Relaxed structures: R-3c LaCuO3(11-20) on Fm-3m Yb(110)

1 cell of LaCuO3(11-20) on 2 of Yb(110), with [1-10-1] along [001]; the film is strained by −0.3% and −2.2% in the plane and +1.4% along its normal. The learned potential PET-MAD placed the film on the substrate, for up to three pairs of terminations. DFT then relaxed up to 6 Å on each side of the interface, with the rest of the substrate held and the rest of the film rigid, and the same atoms of each slab alone.

The interface (10 Cu, 10 La, 30 O and 14 Yb atoms), relaxed in r2SCAN+rVV10:
64
Lattice="0 5.3495 0 -7.5654 0 0 0 0 40.32" pbc="T T F"
Yb -3.787 5.34 6.828
Yb -0.004 5.34 6.828
Yb -5.676 2.667 8.8
Yb -1.893 2.667 8.8
Yb -7.563 5.347 10.728
Yb -3.78 5.347 10.728
Yb -5.674 2.675 12.745
Yb -1.891 2.675 12.745
Yb -3.799 5.348 14.524
Yb -0.013 5.347 14.529
Yb -5.713 2.713 16.53
Yb -1.922 2.715 16.524
O -1.925 1.396 18.143
O -5.727 1.422 18.174
Yb -3.829 0.33 18.449
Yb -0.04 0.317 18.482
O -3.839 4.879 20.396
O -0.044 4.928 20.469
Cu -5.702 5.207 20.998
Cu -1.961 5.182 20.99
La -0.035 2.699 21.581
La -3.838 2.749 21.652
O -1.945 1.507 22.054
O -5.711 1.44 22.209
O -5.659 4.096 22.746
O -2.056 4.143 22.806
O -0.077 2.606 23.912
Cu -5.754 2.603 24.067
Cu -1.945 2.598 24.068
O -3.838 2.516 24.168
La -0.068 5.216 24.3
La -3.867 5.264 24.293
O -1.822 1.155 25.325
O -5.888 1.246 25.434
O -5.885 3.957 25.525
O -1.8 3.863 25.651
O -3.843 5.272 26.629
La -3.843 2.599 26.911
La -0.06 2.598 26.936
Cu -5.734 5.272 26.924
Cu -1.952 5.273 26.924
O -0.061 5.267 27.22
O -2.147 1.365 28.207
O -5.535 3.832 28.208
O -5.543 1.191 28.317
O -2.183 4.04 28.434
O -0.069 2.679 29.4
Cu -5.744 2.604 29.653
Cu -1.969 2.624 29.672
La -0.073 5.237 29.698
La -3.863 5.272 29.736
O -3.86 2.588 29.958
O -1.792 1.182 30.822
O -5.945 1.248 30.89
O -5.895 3.962 31.204
O -1.809 3.889 31.286
O -3.854 5.186 32.271
La -3.851 2.517 32.418
Cu -5.772 0.002 32.484
La -0.065 2.493 32.475
Cu -1.931 5.337 32.489
O -0.069 5.093 32.774
O -5.692 1.599 33.484
O -2.008 1.599 33.452

The slab of Fm-3m Yb(110) alone (14 Yb atoms), relaxed in r2SCAN+rVV10:
14
Lattice="0 5.3495 0 -7.5654 0 0 0 0 25.6" pbc="T T F"
Yb -3.787 5.34 6.887
Yb -0.004 5.34 6.887
Yb -5.676 2.667 8.86
Yb -1.893 2.667 8.86
Yb -7.563 5.347 10.787
Yb -3.78 5.347 10.787
Yb -5.674 2.675 12.804
Yb -1.891 2.675 12.804
Yb -3.785 0.001 14.59
Yb -0.003 0 14.591
Yb -5.679 2.675 16.37
Yb -1.896 2.675 16.37
Yb -3.788 0.001 18.188
Yb -0.005 0.001 18.189

The strained slab of R-3c LaCuO3(11-20) alone (10 Cu, 10 La and 30 O atoms), relaxed in r2SCAN+rVV10:
50
Lattice="0 5.3495 0 -7.5654 0 0 0 0 26.88" pbc="T T F"
O -5.782 1.572 6.88
O -1.938 1.568 6.857
O -3.859 5.032 7.599
Cu -2.001 0.003 7.838
Cu -5.72 5.344 7.837
La -3.861 2.506 7.889
La -0.079 2.51 7.929
O -0.078 5.227 8.054
O -5.669 3.906 9.046
O -2.052 3.945 9.097
O -5.555 1.196 9.518
O -2.185 1.238 9.467
O -0.078 2.486 10.395
La -0.087 5.247 10.595
Cu -5.757 2.594 10.692
Cu -1.966 2.582 10.695
La -3.857 5.216 10.661
O -3.861 2.7 10.944
O -6.001 3.985 11.937
O -1.721 3.879 12.047
O -1.8 1.194 12.083
O -5.898 1.296 12.185
O -3.855 5.239 13.14
La -3.856 2.566 13.423
La -0.072 2.565 13.447
Cu -5.747 5.24 13.435
Cu -1.964 5.24 13.435
O -0.073 5.234 13.732
O -2.159 1.332 14.719
O -5.547 3.8 14.719
O -5.555 1.159 14.828
O -2.195 4.008 14.946
O -0.082 2.646 15.912
Cu -5.756 2.572 16.164
Cu -1.981 2.592 16.184
La -3.876 5.24 16.247
La -0.086 5.204 16.21
O -3.872 2.555 16.469
O -1.804 1.15 17.333
O -5.957 1.216 17.402
O -5.907 3.929 17.715
O -1.821 3.857 17.797
O -3.866 5.154 18.782
La -3.863 2.484 18.929
La -0.077 2.46 18.986
Cu -5.785 5.319 18.996
Cu -1.943 5.304 19
O -0.082 5.061 19.286
O -5.705 1.567 19.995
O -2.02 1.567 19.964

The interface (10 Cu, 10 La, 30 O and 14 Yb atoms), relaxed in r2SCAN+rVV10:
64
Lattice="0 5.3495 0 -7.5654 0 0 0 0 40.32" pbc="T T F"
Yb -3.787 5.34 6.884
Yb -0.004 5.34 6.884
Yb -5.676 2.667 8.856
Yb -1.893 2.667 8.856
Yb -7.563 5.347 10.784
Yb -3.78 5.347 10.784
Yb -5.674 2.675 12.8
Yb -1.891 2.675 12.8
Yb -0.008 0 14.573
Yb -3.786 5.349 14.581
Yb -5.681 2.719 16.57
Yb -1.909 2.718 16.585
O -5.677 1.42 18.21
O -1.92 1.443 18.249
Yb -3.796 0.313 18.491
Yb -0.017 0.334 18.452
O -0.011 4.798 20.361
O -3.792 4.868 20.456
Cu -5.714 5.138 20.979
Cu -1.872 5.144 20.957
La -3.766 2.641 21.54
La -0.014 2.679 21.616
O -5.674 1.444 22.076
O -1.892 1.372 22.18
O -1.814 4.034 22.703
O -5.822 4.093 22.779
O -3.812 2.609 23.871
Cu -5.687 2.565 24.03
Cu -1.93 2.574 24.035
O -0.022 2.461 24.14
La -3.809 5.193 24.246
La -0.043 5.227 24.242
O -5.55 1.119 25.275
O -2.088 1.237 25.414
O -2.047 3.943 25.473
O -5.559 3.823 25.61
O -0.022 5.239 26.581
La -3.805 2.565 26.889
La -0.023 2.566 26.864
Cu -5.696 5.24 26.877
Cu -1.913 5.24 26.877
O -3.806 5.234 27.173
O -5.891 1.332 28.16
O -1.714 3.799 28.16
O -1.722 1.12 28.406
O -5.889 4.012 28.408
O -3.804 2.567 29.371
Cu -1.912 2.549 29.639
Cu -5.697 2.582 29.639
La -3.806 5.239 29.643
La -0.023 5.238 29.708
O -0.022 2.563 29.929
O -5.535 1.137 30.774
O -2.067 3.997 30.774
O -2.077 1.273 31.324
O -5.534 3.86 31.318
O -0.023 5.24 32.238
La -0.024 2.567 32.38
Cu -5.667 0.022 32.461
La -3.809 2.562 32.497
Cu -1.946 5.108 32.462
O -3.807 5.242 32.794
O -5.764 1.615 33.444
O -1.853 3.515 33.442

The strained slab of R-3c LaCuO3(11-20) alone (10 Cu, 10 La and 30 O atoms), relaxed in r2SCAN+rVV10:
50
Lattice="0 5.3495 0 -7.5654 0 0 0 0 26.88" pbc="T T F"
O -1.987 1.534 6.864
O -5.631 3.495 6.864
O -0.026 5.19 7.492
La -0.025 2.514 7.788
Cu -5.731 5.061 7.844
Cu -1.886 5.317 7.844
La -3.809 2.515 7.95
O -3.809 5.188 8.085
O -5.862 1.226 8.985
O -1.754 3.803 8.985
O -1.787 1.082 9.547
O -5.833 3.948 9.547
O -3.809 2.517 10.412
La -3.809 5.19 10.6
Cu -5.702 2.5 10.681
Cu -1.916 2.53 10.682
La -0.026 5.19 10.668
O -0.026 2.513 10.933
O -5.519 1.052 11.894
O -2.097 3.978 11.894
O -2.083 1.304 12.222
O -5.539 3.725 12.222
O -0.027 5.189 13.133
La -3.81 2.515 13.44
La -0.028 2.516 13.416
Cu -5.701 5.19 13.428
Cu -1.918 5.19 13.429
O -3.81 5.184 13.725
O -5.896 1.282 14.712
O -1.719 3.749 14.712
O -1.727 1.07 14.958
O -5.894 3.962 14.96
O -3.808 2.517 15.923
Cu -5.702 2.532 16.191
Cu -1.917 2.499 16.19
La -3.811 5.189 16.195
La -0.028 5.188 16.26
O -0.027 2.513 16.481
O -5.54 1.087 17.326
O -2.072 3.947 17.326
O -2.082 1.223 17.876
O -5.539 3.81 17.869
O -0.028 5.19 18.79
La -0.028 2.517 18.932
La -3.814 2.512 19.049
Cu -1.951 5.058 19.013
Cu -5.671 5.322 19.012
O -3.812 5.192 19.346
O -5.769 1.565 19.996
O -1.858 3.465 19.994
